Relaxed crystal structures

CaHgSn2As4 (I-4), relaxed in r2SCAN+rVV10:
{"group": "I-4", "cell": {"a": 6.382, "c": 11.707}, "sites": [["Ca", "2a", 0, 0, 0], ["Hg", "2c", 0, 0.5, 0.25], ["Sn", "2b", 0, 0, 0.5], ["Sn", "2d", 0, 0.5, 0.75], ["As", "8g", 0.2608, 0.2707, 0.8705]]}

MgHgPb2As4 (I-4), relaxed in r2SCAN+rVV10:
{"group": "I-4", "cell": {"a": 6.164, "c": 12.308}, "sites": [["Mg", "2a", 0, 0, 0], ["Hg", "2c", 0, 0.5, 0.25], ["Pb", "2b", 0, 0, 0.5], ["Pb", "2d", 0, 0.5, 0.75], ["As", "8g", 0.2476, 0.2382, 0.8761]]}

MgHgGe2As4 (I-4), relaxed in r2SCAN+rVV10:
{"group": "I-4", "cell": {"a": 5.94, "c": 11.185}, "sites": [["Mg", "2a", 0, 0, 0], ["Hg", "2c", 0, 0.5, 0.25], ["Ge", "2b", 0, 0, 0.5], ["Ge", "2d", 0, 0.5, 0.75], ["As", "8g", 0.2463, 0.2763, 0.877]]}

MgHgSi2As4 (I-4), relaxed in r2SCAN+rVV10:
{"group": "I-4", "cell": {"a": 5.883, "c": 10.829}, "sites": [["Mg", "2a", 0, 0, 0], ["Hg", "2c", 0, 0.5, 0.25], ["Si", "2b", 0, 0, 0.5], ["Si", "2d", 0, 0.5, 0.75], ["As", "8g", 0.2457, 0.288, 0.8775]]}
